Relaxed point defects in AlZn2SiPSe4 (C2221)

Each is one defect in a periodic cell, named by the atoms that it adds and removes. Nearby atoms may have rearranged, and its site needn't be the most stable one. Unless it was free, the lattice is the bulk crystal's, which may come from another functional.

One interstitial P atom (Al8P9Se32Si8Zn16, charge +2, atomic moments summing to 0.5 μB), loosely relaxed in r2SCAN:
73
Lattice="11.0603 0 0 5.5301 0 10.6145 -2.7651 -13.8186 0" pbc="T T T"
Se -1.324 -8.347 0.011
Se 4.22 -8.319 0.008
Se 1.342 -11.006 0.156
Se 6.839 -11.037 0.166
P 3.393 -0.717 0.663
Si 2.772 -12.436 1.25
Al 2.681 -6.948 1.211
Zn -0.084 -4.026 1.243
Si 8.231 -12.471 1.305
Al 8.276 -6.929 1.28
Zn 5.658 -4.016 1.273
Zn 8.288 -1.234 1.262
Se 9.662 -11.051 2.404
Se 4.176 -11.018 2.406
P 1.475 -13.753 2.585
P 6.938 -13.773 2.629
Se 1.268 -8.309 2.562
Se 6.789 -8.325 2.555
Se 4.111 -5.478 2.578
Se 1.309 -2.496 2.61
Se 9.543 -5.41 2.659
Se 6.951 -2.681 2.823
Zn -0.105 -12.494 3.898
Zn 5.488 -12.448 3.933
Zn 2.732 -9.764 3.925
Zn 8.263 -9.737 3.948
Al 10.967 -6.876 3.89
Zn 2.66 -4.003 3.882
Si 5.545 -1.248 3.905
Al 5.557 -6.887 4.003
Si 10.981 -1.247 3.975
Se 9.582 -2.688 5.073
Se 6.985 -5.405 5.222
Se 4.173 -2.628 5.219
P 4.031 -13.773 5.252
P 9.556 -13.788 5.257
Se 4.19 -8.32 5.316
Se 9.742 -8.322 5.333
Se 12.4 -5.457 5.311
Se 1.295 -11.103 5.397
Se 6.852 -11.056 5.461
Si 2.713 -12.481 6.574
Si 8.258 -12.478 6.581
Al 2.784 -6.936 6.646
Al 8.278 -6.9 6.605
Zn 8.259 -1.235 6.591
Zn 5.601 -4.079 6.718
Zn 10.957 -3.889 6.672
Zn 13.746 -1.179 6.654
Se 9.679 -11.063 7.701
Se 4.113 -11.025 7.658
Se 12.316 -8.324 7.843
P 1.429 -13.752 7.931
P 6.943 -13.747 7.908
Se 6.802 -8.319 7.851
Se 4.031 -5.419 8.002
Se 9.561 -5.407 7.994
Se 12.457 -2.646 8.115
Se 6.957 -2.641 8.161
Zn 5.513 -12.38 9.201
Zn 11.035 -12.444 9.246
Zn 8.284 -9.732 9.22
Zn 13.782 -9.749 9.234
Al 11.036 -6.844 9.237
Si 11.041 -1.191 9.239
Al 5.5 -6.874 9.252
Si 5.501 -1.231 9.252
Se 9.741 -2.772 10.349
Se 15.133 -2.657 10.343
P 4.001 -13.668 10.524
Se 6.954 -5.416 10.506
Se 12.545 -5.446 10.49
P 9.589 -13.76 10.57

One interstitial Zn atom (Al8P8Se32Si8Zn17, charge +2), loosely relaxed in r2SCAN:
73
Lattice="11.0603 0 0 5.5301 0 10.6145 -2.7651 -13.8186 0" pbc="T T T"
Se 6.978 -11.153 0.023
Se -1.258 -8.342 0.034
Se 1.366 -11.089 0.191
Si 2.756 -12.553 1.265
Zn 5.543 -9.68 1.297
Al 8.368 -6.87 1.256
Zn 0.026 -4 1.308
Zn 5.551 -3.981 1.311
Zn 2.782 -1.297 1.306
Zn 8.31 -1.3 1.305
Si 8.346 -12.554 1.351
Al 2.715 -6.871 1.366
Se 9.727 -11.083 2.427
P 1.477 -13.806 2.629
Se 4.119 -11.148 2.595
Se 1.286 -8.346 2.589
P 9.767 0.001 2.632
Se 6.942 -8.288 2.694
Se 4.086 -5.438 2.681
Se 9.604 -5.421 2.687
Se 1.434 -2.696 2.838
Se 6.972 -2.699 2.84
Zn 5.615 -12.58 4.047
Zn 0.026 -12.515 3.965
Al 5.496 -6.804 4.029
Al 11.06 -6.841 3.974
Si 5.555 -1.278 3.957
Si 11.085 -1.283 3.969
Zn 8.4 -9.857 4.06
Zn 2.695 -9.671 4.067
Se 4.142 -2.702 5.072
Se 9.668 -2.701 5.085
Se 7.017 -5.422 5.239
Se 12.543 -5.425 5.221
P 9.629 -13.812 5.283
P 6.854 -0.008 5.304
Se 4.251 -8.332 5.373
Se 9.793 -8.331 5.366
Se 1.349 -11.101 5.513
Se 6.903 -11.098 5.513
Si 8.311 -12.553 6.613
Si 2.781 -12.529 6.611
Al 2.776 -6.876 6.617
Al 8.309 -6.908 6.613
Zn 5.552 -3.992 6.623
Zn 11.084 -4.006 6.611
Zn 8.315 -1.304 6.627
Zn 13.847 -1.305 6.601
Se 4.207 -11.1 7.714
Se 9.717 -11.101 7.717
Se 6.833 -8.327 7.872
Se 12.369 -8.338 7.858
P 4.246 -0.008 7.925
P 7 -13.811 7.95
Se 4.08 -5.42 8.001
Se 9.598 -5.423 7.995
Se 12.497 -2.702 8.142
Se 6.967 -2.701 8.161
Zn 11.014 -12.578 9.179
Zn 8.221 -9.861 9.172
Zn 2.868 -9.669 9.166
Al 11.126 -6.802 9.201
Zn 5.535 -12.51 9.259
Al 5.553 -6.84 9.257
Si 5.543 -1.281 9.271
Si 11.075 -1.288 9.259
Se 9.664 -2.699 10.391
Se 15.193 -2.696 10.399
Se 9.672 -8.279 10.529
Se 7.021 -5.429 10.538
P 4.091 -13.805 10.595
P 9.624 -13.814 10.59
Se 12.534 -5.436 10.551

One interstitial Al atom (Al9P8Se32Si8Zn16, charge +3), relaxed in r2SCAN:
73
Lattice="11.0603 0 0 5.5301 0 10.6145 -2.7651 -13.8186 0" pbc="T T T"
Se 6.951 -11.158 0.034
Se -1.264 -8.374 0.046
Se 1.337 -11.097 0.215
Si 2.724 -12.59 1.235
Al 8.374 -6.872 1.229
Al 5.529 -9.715 1.323
Zn 0.008 -4.011 1.327
Zn 5.531 -3.972 1.329
Zn 2.766 -1.296 1.323
Zn 8.299 -1.333 1.322
Si 8.339 -12.591 1.412
Al 2.68 -6.876 1.423
Se 9.725 -11.096 2.43
P 1.475 -13.805 2.65
Se 4.105 -11.153 2.615
Se 1.256 -8.374 2.606
Se 6.912 -8.322 2.71
Se 4.062 -5.434 2.702
Se 9.573 -5.446 2.701
P 9.74 -0.028 2.662
Se 1.429 -2.712 2.85
Se 6.961 -2.72 2.863
Zn 0.014 -12.528 3.985
Al 11.037 -6.856 3.989
Si 5.548 -1.292 3.974
Si 11.079 -1.308 3.989
Zn 5.628 -12.599 4.096
Zn 8.403 -9.934 4.096
Zn 2.663 -9.645 4.12
Al 5.437 -6.802 4.07
Se 4.129 -2.71 5.085
Se 9.651 -2.715 5.099
Se 7 -5.452 5.244
Se 12.517 -5.438 5.236
P 6.838 -0.01 5.32
P 12.384 -0.011 5.299
Se 4.244 -8.354 5.422
Se 9.751 -8.352 5.357
Se 1.336 -11.113 5.523
Se 6.88 -11.107 5.559
Si 8.296 -12.58 6.628
Si 2.764 -12.536 6.632
Al 2.762 -6.874 6.632
Al 8.292 -6.93 6.632
Zn 5.533 -4.004 6.638
Zn 11.065 -4.012 6.631
Zn 8.294 -1.32 6.64
Zn 13.833 -1.322 6.621
Se 4.191 -11.112 7.741
Se 9.709 -11.11 7.703
Se 12.341 -8.352 7.844
Se 6.832 -8.349 7.906
P 4.228 -0.014 7.945
Se 4.066 -5.432 8.024
Se 9.583 -5.449 8.021
P 9.743 -0.01 7.962
Se 6.944 -2.711 8.177
Se 12.478 -2.717 8.167
Zn 2.861 -9.646 9.145
Zn 10.959 -12.607 9.162
Zn 8.182 -9.933 9.158
Al 11.144 -6.802 9.195
Zn 5.52 -12.527 9.271
Al 5.539 -6.855 9.274
Si 5.519 -1.297 9.291
Si 11.046 -1.308 9.271
Se 9.634 -2.712 10.408
Se 15.174 -2.722 10.41
P 4.061 -13.802 10.609
Se 9.672 -8.326 10.552
Se 7.012 -5.456 10.562
Se 12.519 -5.435 10.563
P 12.383 -0.03 10.6

One interstitial Al atom (Al9P8Se32Si8Zn16, charge +2, atomic moments summing to 0.4 μB), loosely relaxed in r2SCAN:
73
Lattice="11.0603 0 0 5.5301 0 10.6145 -2.7651 -13.8186 0" pbc="T T T"
Se -1.254 -8.364 0.044
Se 6.927 -11.134 0.056
Se 1.326 -11.135 0.218
Si 2.677 -12.696 1.244
Al 8.41 -6.835 1.227
Zn -0.003 -4.01 1.309
Zn 5.525 -3.955 1.318
Zn 2.71 -1.366 1.298
Zn 8.268 -1.315 1.308
Si 8.316 -12.583 1.403
Al 5.586 -9.643 1.426
Al 2.705 -6.886 1.419
Se 9.715 -11.106 2.434
Se 1.285 -8.38 2.607
P 4.151 -0.086 2.613
Se 4.203 -11.017 2.665
Se 7.003 -8.238 2.727
Se 4.078 -5.434 2.702
Se 9.606 -5.432 2.706
P 9.713 -0.014 2.66
Se 1.378 -2.735 2.862
Se 6.941 -2.711 2.863
Zn 0.018 -12.564 3.961
Al 11.064 -6.868 3.979
Si 5.504 -1.292 3.965
Si 11.046 -1.301 3.987
Zn 5.604 -12.529 4.071
Zn 8.409 -9.932 4.106
Zn 2.75 -9.636 4.112
Al 5.464 -6.787 4.078
Se 4.121 -2.731 5.103
Se 9.617 -2.714 5.091
Se 12.527 -5.445 5.231
P 4.053 -13.811 5.281
Se 7.02 -5.439 5.267
P 12.369 -0.012 5.293
Se 9.772 -8.35 5.36
Se 1.342 -11.108 5.475
Se 4.265 -8.308 5.457
Se 6.888 -11.099 5.573
Si 8.29 -12.583 6.636
Si 2.742 -12.536 6.609
Al 8.307 -6.94 6.639
Zn 11.045 -4.028 6.59
Zn 8.269 -1.297 6.612
Zn 13.817 -1.329 6.616
Al 2.774 -6.852 6.654
Zn 5.537 -3.999 6.653
Se 4.166 -11.125 7.736
Se 9.715 -11.119 7.715
Se 6.871 -8.365 7.932
Se 12.357 -8.343 7.854
P 4.204 -0.005 7.94
Se 9.594 -5.459 8.018
P 9.73 -0.021 7.953
Se 4.084 -5.422 8.053
Se 12.47 -2.774 8.106
Se 6.94 -2.688 8.177
Zn 10.934 -12.627 9.195
Zn 8.206 -9.962 9.214
Zn 2.856 -9.662 9.162
Al 11.154 -6.802 9.211
Si 11.05 -1.349 9.226
Zn 5.527 -12.525 9.282
Al 5.562 -6.864 9.271
Si 5.503 -1.279 9.283
Se 9.626 -2.743 10.376
Se 15.164 -2.71 10.402
P 4.047 -13.803 10.606
Se 9.713 -8.321 10.573
Se 7.023 -5.462 10.565
Se 12.531 -5.417 10.56
P 12.321 -0.087 10.564

One interstitial Si atom (Al8P8Se32Si9Zn16, charge +4), relaxed in r2SCAN:
73
Lattice="11.0603 0 0 5.5301 0 10.6145 -2.7651 -13.8186 0" pbc="T T T"
Se 6.91 -11.078 0.037
Se -1.232 -8.363 0.029
Se 1.348 -11.08 0.202
Si 2.737 -12.584 1.182
Al 8.407 -6.845 1.172
Si 5.547 -9.701 1.308
Zn 0.03 -3.998 1.306
Zn 5.543 -3.938 1.31
Zn 2.779 -1.256 1.308
Zn 8.317 -1.329 1.303
Si 8.359 -12.587 1.432
Al 2.678 -6.849 1.446
Se 9.745 -11.08 2.415
P 1.514 -13.767 2.632
Se 4.188 -11.078 2.584
Se 1.261 -8.368 2.59
Se 6.883 -8.367 2.663
Se 4.081 -5.412 2.689
Se 9.575 -5.436 2.675
P 9.754 -0.027 2.654
Se 1.451 -2.69 2.826
Se 6.98 -2.704 2.849
Zn 0.033 -12.521 3.974
Al 11.044 -6.836 3.969
Si 5.569 -1.274 3.958
Si 11.1 -1.308 3.984
Zn 5.683 -12.59 4.106
Zn 8.437 -9.965 4.109
Zn 2.674 -9.582 4.128
Al 5.42 -6.778 4.076
Se 4.145 -2.686 5.068
Se 9.665 -2.715 5.082
Se 7.021 -5.449 5.21
Se 12.529 -5.42 5.209
P 4.093 -13.799 5.295
Se 9.749 -8.335 5.322
P 12.402 0.001 5.285
Se 4.27 -8.342 5.434
Se 1.365 -11.093 5.49
Se 6.893 -11.085 5.567
Si 8.312 -12.574 6.615
Si 2.78 -12.517 6.614
Al 8.306 -6.917 6.615
Al 2.779 -6.841 6.613
Zn 5.552 -3.984 6.611
Zn 11.083 -4.006 6.618
Zn 8.312 -1.308 6.612
Zn 13.847 -1.31 6.614
Se 4.194 -11.092 7.738
Se 9.733 -11.09 7.667
Se 12.349 -8.339 7.796
P 1.475 -13.804 7.935
P 6.989 -13.815 7.946
Se 6.875 -8.338 7.915
Se 9.598 -5.45 8.018
Se 4.089 -5.411 8.01
Se 6.959 -2.688 8.154
Se 12.497 -2.714 8.152
Zn 10.948 -12.59 9.13
Zn 8.194 -9.962 9.13
Zn 2.894 -9.572 9.096
Al 11.196 -6.78 9.156
Si 11.06 -1.303 9.242
Zn 5.529 -12.516 9.253
Al 5.566 -6.834 9.254
Si 5.529 -1.281 9.272
Se 9.64 -2.684 10.396
Se 15.192 -2.711 10.39
Se 7.048 -5.448 10.547
Se 12.532 -5.411 10.544
P 4.055 -13.765 10.592
Se 9.739 -8.369 10.567
P 12.404 -0.026 10.576

One interstitial Si atom (Al8P8Se32Si9Zn16, charge +3, atomic moments summing to 0.6 μB), loosely relaxed in r2SCAN:
73
Lattice="11.0603 0 0 5.5301 0 10.6145 -2.7651 -13.8186 0" pbc="T T T"
Se -1.216 -8.335 0.033
Se 6.89 -11.065 0.068
Se 1.327 -11.105 0.188
Si 2.655 -12.655 1.219
Al 8.475 -6.771 1.195
Zn 0.055 -3.978 1.287
Zn 5.544 -3.947 1.289
Zn 2.728 -1.302 1.295
Zn 8.293 -1.321 1.301
Si 8.321 -12.558 1.397
Al 2.733 -6.869 1.396
Si 5.561 -9.672 1.495
Se 9.71 -11.073 2.421
Se 4.043 -11.239 2.525
Se 1.301 -8.358 2.574
P 4.184 -0.032 2.64
P 9.737 -0.013 2.645
Se 7.084 -8.161 2.676
Se 4.116 -5.43 2.674
Se 9.656 -5.375 2.69
Se 1.438 -2.704 2.843
Se 6.959 -2.705 2.849
Zn 0.001 -12.519 3.963
Al 5.526 -6.763 4.044
Al 11.088 -6.835 3.963
Si 5.53 -1.294 3.964
Si 11.074 -1.304 3.969
Zn 5.607 -12.583 4.063
Zn 8.426 -9.866 4.089
Zn 2.712 -9.666 4.06
Se 4.127 -2.71 5.094
Se 9.653 -2.712 5.089
Se 12.563 -5.428 5.22
P 4.059 -13.817 5.3
P 9.605 -13.817 5.278
Se 4.306 -8.349 5.347
Se 7.052 -5.411 5.267
Se 9.818 -8.325 5.357
Se 1.347 -11.095 5.482
Se 6.882 -11.079 5.506
Si 8.285 -12.559 6.6
Si 2.759 -12.515 6.615
Al 2.82 -6.882 6.588
Al 8.344 -6.917 6.625
Zn 5.553 -3.979 6.636
Zn 11.087 -4.014 6.606
Zn 8.293 -1.308 6.612
Zn 13.831 -1.301 6.607
Se 4.181 -11.092 7.735
Se 9.707 -11.097 7.686
Se 12.386 -8.338 7.819
P 1.451 -13.799 7.939
P 6.974 -13.815 7.935
Se 6.892 -8.346 7.897
Se 4.11 -5.445 7.998
Se 9.625 -5.444 8.021
Se 12.486 -2.709 8.135
Se 6.948 -2.678 8.173
Zn 10.935 -12.583 9.168
Zn 8.217 -9.935 9.182
Zn 2.883 -9.601 9.156
Al 5.6 -6.848 9.248
Al 11.201 -6.795 9.182
Si 11.044 -1.311 9.233
Zn 5.514 -12.52 9.251
Si 5.508 -1.271 9.273
Se 9.624 -2.702 10.379
Se 15.18 -2.708 10.392
Se 7.065 -5.441 10.536
Se 12.556 -5.397 10.532
P 4.039 -13.774 10.592
Se 9.781 -8.364 10.585
P 12.354 -0.039 10.577

Se in place of one P atom (Al8P7Se33Si8Zn16, charge +1), relaxed in r2SCAN:
72
Lattice="11.0603 0 0 5.5301 0 10.6145 -2.7651 -13.8186 0" pbc="T T T"
Se 1.304 -0.004 0.001
P 6.841 0 0
Se -1.282 -8.358 0.067
Se 4.243 -8.355 0.06
Se 1.36 -11.083 0.212
Se 6.879 -11.098 0.185
Si 2.775 -12.525 1.32
Al 2.765 -6.943 1.329
Al 8.296 -6.939 1.327
Zn 0.013 -4.082 1.318
Zn 5.54 -4.068 1.33
Zn 8.272 -1.306 1.331
Si 8.218 -12.452 1.417
Zn 2.909 -1.409 1.424
Se 4.169 -11.107 2.462
Se 9.698 -11.091 2.47
Se 1.29 -8.362 2.593
Se 6.822 -8.358 2.591
P 1.48 -13.792 2.675
Se 4.063 -5.463 2.705
Se 9.593 -5.459 2.706
P 9.732 -0.011 2.662
Se 1.394 -2.707 2.838
Se 6.935 -2.715 2.857
Zn 0.008 -12.512 3.998
Zn 5.518 -12.51 3.992
Zn 2.766 -9.753 3.982
Zn 8.286 -9.73 4.003
Al 5.526 -6.887 3.98
Al 11.062 -6.881 3.979
Si 5.538 -1.289 3.993
Si 11.062 -1.28 3.99
Se 4.121 -2.713 5.103
Se 9.661 -2.721 5.097
Se 7.006 -5.465 5.238
Se 12.531 -5.462 5.249
P 9.613 -13.816 5.3
P 6.848 -0.005 5.313
Se 4.241 -8.362 5.372
Se 9.777 -8.355 5.376
Se 1.366 -11.099 5.511
Se 6.893 -11.108 5.503
Si 2.767 -12.537 6.623
Si 8.303 -12.534 6.623
Al 2.764 -6.94 6.631
Al 8.294 -6.937 6.633
Zn 5.522 -4.083 6.604
Zn 11.069 -4.059 6.631
Zn 8.307 -1.309 6.613
Zn 13.819 -1.31 6.62
Se 4.151 -11.108 7.78
Se 9.69 -11.101 7.762
Se 6.821 -8.359 7.896
Se 12.348 -8.359 7.896
P 9.77 -0.025 7.941
P 1.438 -13.807 7.951
Se 4.061 -5.461 8.012
Se 9.593 -5.459 8.01
Se 6.938 -2.727 8.142
Se 12.477 -2.714 8.156
Zn 5.666 -12.409 9.191
Si 5.451 -1.371 9.193
Zn 11.034 -12.514 9.281
Zn 8.299 -9.738 9.284
Zn 13.827 -9.726 9.292
Al 5.53 -6.883 9.282
Al 11.06 -6.878 9.285
Si 11.076 -1.292 9.287
Se 9.659 -2.73 10.396
Se 15.172 -2.723 10.425
Se 7.007 -5.467 10.55
Se 12.532 -5.463 10.559

Se in place of one Zn atom (Al8P8Se33Si8Zn15, charge +2), relaxed in r2SCAN:
72
Lattice="11.0603 0 0 5.5301 0 10.6145 -2.7651 -13.8186 0" pbc="T T T"
P 4.099 -13.736 0.003
Se -1.288 -8.364 0.067
Se 4.257 -8.358 0.064
Se 1.405 -11.139 0.191
Se 6.878 -11.059 0.175
Si 8.307 -12.49 1.216
Al 2.762 -6.964 1.328
Al 8.294 -6.937 1.322
Zn 0.046 -4.132 1.313
Zn 5.484 -4.124 1.347
Se 8.308 -1.387 1.325
Zn 2.772 -1.29 1.326
Si 2.757 -12.493 1.434
Se 4.178 -11.056 2.48
Se 9.664 -11.135 2.45
P 6.97 -13.735 2.647
Se 1.272 -8.37 2.585
Se 6.811 -8.351 2.582
Se 4.023 -5.479 2.736
Se 9.585 -5.445 2.701
P 4.206 -0.002 2.685
Se 1.4 -2.708 2.811
Se 6.761 -2.796 3.058
Zn -0.009 -12.501 3.996
Zn 5.439 -12.472 4.016
Zn 2.739 -9.714 4.01
Zn 8.28 -9.726 3.97
Al 5.518 -6.892 3.988
Al 11.057 -6.879 3.976
Si 11.061 -1.337 3.974
Si 5.427 -1.263 4.098
Se 9.647 -2.724 5.09
Se 6.993 -5.464 5.242
Se 12.528 -5.449 5.24
Se 4.056 -2.74 5.165
P 4.06 -13.816 5.342
P 12.347 -0.004 5.279
Se 4.234 -8.352 5.391
Se 9.77 -8.363 5.361
Se 1.343 -11.084 5.504
Se 6.898 -11.126 5.485
Si 2.763 -12.488 6.632
Si 8.296 -12.543 6.632
Al 2.757 -6.918 6.636
Al 8.298 -6.944 6.629
Zn 5.539 -4.072 6.639
Zn 11.062 -4.081 6.633
Zn 8.34 -1.297 6.614
Zn 13.782 -1.299 6.645
Se 4.181 -11.085 7.765
Se 9.698 -11.127 7.773
Se 6.825 -8.375 7.888
Se 12.345 -8.338 7.892
P 4.237 -0.001 7.923
Se 4.072 -5.456 8.034
Se 9.582 -5.455 8.013
P 9.777 -0.005 7.986
Se 7.016 -2.732 8.106
Se 12.478 -2.724 8.174
Zn 11.151 -12.473 9.245
Si 5.637 -1.26 9.171
Zn 5.536 -12.504 9.267
Zn 8.317 -9.729 9.285
Zn 13.837 -9.715 9.256
Al 5.538 -6.902 9.285
Al 11.06 -6.867 9.287
Si 11.063 -1.337 9.294
Se 15.358 -2.793 10.212
Se 9.666 -2.712 10.45
Se 7.033 -5.482 10.531
Se 12.528 -5.44 10.569
P 6.861 -0.003 10.585

Se in place of one Zn atom (Al8P8Se33Si8Zn15, charge +1, atomic moments summing to 0.6 μB), relaxed in r2SCAN:
72
Lattice="11.0603 0 0 5.5301 0 10.6145 -2.7651 -13.8186 0" pbc="T T T"
Se -1.297 -8.353 0.063
Se 4.25 -8.382 0.053
Se 1.351 -11.103 0.196
Se 6.891 -11.076 0.195
Se 8.567 -1.187 1.116
Si 8.337 -12.481 1.274
Al 2.773 -6.986 1.336
Al 8.286 -6.931 1.324
Zn 0.074 -4.145 1.343
Zn 2.766 -1.294 1.328
Si 2.711 -12.497 1.406
Zn 5.507 -4.068 1.375
Se 4.154 -11.077 2.474
Se 9.711 -11.084 2.455
Se 1.272 -8.375 2.6
Se 6.813 -8.352 2.588
P 7.027 -13.717 2.689
Se 4.03 -5.489 2.722
Se 9.59 -5.454 2.707
P 4.186 -0.006 2.688
Se 1.406 -2.711 2.835
Se 6.799 -2.79 3.008
Zn -0.02 -12.504 3.996
Zn 5.426 -12.499 4.011
Zn 2.742 -9.738 4.011
Zn 8.283 -9.741 3.97
Al 5.519 -6.889 3.987
Al 11.053 -6.883 3.984
Si 5.446 -1.316 4.043
Si 11.074 -1.322 3.997
Se 9.654 -2.726 5.091
Se 6.995 -5.471 5.249
Se 4.039 -2.729 5.174
Se 12.52 -5.456 5.254
P 6.8 -0.022 5.323
P 12.357 -0.001 5.309
Se 4.235 -8.361 5.384
Se 9.763 -8.361 5.365
Se 1.346 -11.102 5.515
Se 6.879 -11.122 5.474
Si 2.756 -12.523 6.641
Si 8.282 -12.532 6.631
Al 2.757 -6.934 6.632
Al 8.293 -6.945 6.634
Zn 5.537 -4.049 6.618
Zn 8.33 -1.292 6.594
Zn 11.065 -4.059 6.651
Zn 13.795 -1.296 6.672
Se 9.686 -11.092 7.735
Se 4.161 -11.097 7.768
Se 6.82 -8.375 7.891
Se 12.341 -8.343 7.896
P 6.984 -13.815 7.969
Se 4.079 -5.47 8.01
Se 9.584 -5.462 8.017
P 4.226 -0.002 7.969
Se 7.024 -2.728 8.088
Se 12.467 -2.709 8.199
Si 5.626 -1.299 9.197
Zn 5.521 -12.507 9.277
Zn 11.096 -12.455 9.252
Zn 8.296 -9.761 9.28
Zn 13.825 -9.727 9.269
Al 5.538 -6.9 9.284
Al 11.056 -6.873 9.295
Si 11.038 -1.304 9.301
Se 15.406 -2.908 10.206
Se 9.651 -2.711 10.444
Se 7.045 -5.506 10.545
P 9.539 -13.681 10.579
Se 12.513 -5.447 10.576
P 6.848 -0.011 10.599

Se in place of one Al atom (Al7P8Se33Si8Zn16, charge +1), relaxed in r2SCAN:
72
Lattice="11.0603 0 0 5.5301 0 10.6145 -2.7651 -13.8186 0" pbc="T T T"
P 6.844 -0.002 0.001
Se 4.246 -8.344 0.064
Se 1.365 -11.102 0.187
Se 6.884 -11.11 0.205
Si 2.761 -12.539 1.321
Si 8.294 -12.545 1.323
Se 8.288 -6.977 1.325
Al 2.759 -6.934 1.324
Zn 0.042 -3.968 1.295
Zn 2.77 -1.29 1.325
Zn 8.3 -1.3 1.327
Zn 5.491 -3.973 1.361
Se 4.159 -11.106 2.457
Se 9.701 -11.117 2.452
Se 1.28 -8.347 2.586
P 1.451 -13.813 2.656
Se 6.684 -8.497 2.69
Se 4.071 -5.463 2.696
P 9.752 -0.003 2.655
Se 9.623 -5.31 2.79
Se 1.434 -2.705 2.862
Se 6.942 -2.701 2.862
Zn -0.003 -12.522 3.99
Zn 5.527 -12.517 3.976
Zn 2.738 -9.794 3.975
Zn 8.31 -9.847 4.013
Al 5.472 -6.88 4.035
Al 11.092 -6.871 4
Si 5.523 -1.278 3.982
Si 11.066 -1.286 3.976
Se 4.119 -2.714 5.103
Se 9.659 -2.726 5.095
Se 6.978 -5.469 5.248
Se 9.757 -8.35 5.331
Se 12.539 -5.445 5.272
P 6.84 -0.002 5.297
P 12.373 -0.015 5.313
Se 4.2 -8.384 5.384
Se 1.349 -11.11 5.511
Se 6.881 -11.128 5.526
Si 8.298 -12.553 6.641
Si 2.759 -12.547 6.623
Al 2.756 -6.943 6.65
Al 8.294 -6.942 6.616
Zn 5.532 -4.016 6.634
Zn 11.065 -4.025 6.638
Zn 8.284 -1.306 6.627
Zn 13.837 -1.307 6.637
Se 4.173 -11.122 7.742
Se 9.709 -11.116 7.75
Se 6.857 -8.386 7.884
Se 12.357 -8.354 7.934
Se 4.074 -5.468 8.014
Se 9.574 -5.442 7.991
P 4.219 -0.001 7.961
P 9.748 -0.017 7.957
Se 6.944 -2.713 8.163
Se 12.464 -2.72 8.18
Al 5.581 -6.877 9.228
Zn 5.535 -12.519 9.278
Zn 11.057 -12.519 9.282
Zn 8.325 -9.797 9.286
Zn 13.806 -9.842 9.256
Al 11.021 -6.872 9.26
Si 5.538 -1.274 9.281
Si 11.052 -1.283 9.301
Se 9.631 -2.713 10.404
Se 15.186 -2.7 10.401
Se 12.493 -5.316 10.473
P 4.083 -13.815 10.61
Se 4.369 -8.488 10.58
Se 6.982 -5.461 10.567

Se in place of one Si atom (Al8P8Se33Si7Zn16, charge +2), relaxed in r2SCAN:
72
Lattice="11.0603 0 0 5.5301 0 10.6145 -2.7651 -13.8186 0" pbc="T T T"
Se 4.254 -8.388 0.042
Se -1.313 -8.35 0.054
Se 1.366 -11.108 0.186
Se 6.778 -11.008 0.197
Zn 8.239 -1.363 1.25
Se 8.3 -12.589 1.317
Si 2.767 -12.528 1.325
Al 2.759 -6.973 1.327
Al 8.286 -6.919 1.327
Zn 0.015 -4.081 1.323
Zn 5.52 -4.067 1.331
Zn 2.825 -1.358 1.395
Se 4.16 -11.101 2.466
Se 9.796 -10.999 2.465
Se 1.27 -8.391 2.613
Se 6.829 -8.352 2.6
P 1.465 -13.803 2.661
Se 4.046 -5.48 2.703
Se 9.589 -5.45 2.708
P 9.67 -0.111 2.708
Se 1.427 -2.74 2.855
Se 6.939 -2.709 2.855
Zn 0.044 -12.497 4.008
Zn 5.496 -12.497 3.99
Zn 2.772 -9.742 4.007
Zn 8.3 -9.702 4.015
Al 5.526 -6.876 3.986
Al 11.053 -6.87 3.982
Si 5.533 -1.28 3.986
Si 11.12 -1.327 4.015
Se 4.135 -2.702 5.118
Se 9.655 -2.701 5.092
Se 12.531 -5.452 5.238
Se 7.003 -5.446 5.239
P 9.617 -13.793 5.294
P 6.842 -0.001 5.318
Se 4.245 -8.354 5.379
Se 9.779 -8.34 5.396
Se 1.369 -11.084 5.531
Se 6.894 -11.11 5.47
Si 2.774 -12.521 6.642
Si 8.293 -12.523 6.624
Al 2.766 -6.924 6.625
Al 8.273 -6.922 6.64
Zn 5.523 -4.079 6.628
Zn 11.071 -4.07 6.637
Zn 8.299 -1.304 6.627
Zn 13.828 -1.295 6.628
Se 9.687 -11.077 7.735
Se 4.161 -11.098 7.8
Se 6.807 -8.363 7.885
Se 12.329 -8.339 7.879
P 9.751 -0.002 7.939
P 1.446 -13.795 7.964
Se 4.049 -5.452 8.024
Se 9.577 -5.444 8.016
Se 12.467 -2.703 8.143
Se 6.945 -2.709 8.16
Zn 11.007 -12.502 9.247
Si 5.483 -1.329 9.238
Zn 5.57 -12.493 9.262
Zn 8.282 -9.743 9.265
Zn 13.805 -9.701 9.258
Al 5.522 -6.885 9.276
Al 11.05 -6.864 9.285
Si 11.062 -1.28 9.269
Se 9.652 -2.706 10.402
Se 15.185 -2.741 10.407
P 6.936 -0.118 10.543
P 9.596 -13.807 10.599
Se 7.007 -5.489 10.556
Se 12.521 -5.449 10.554
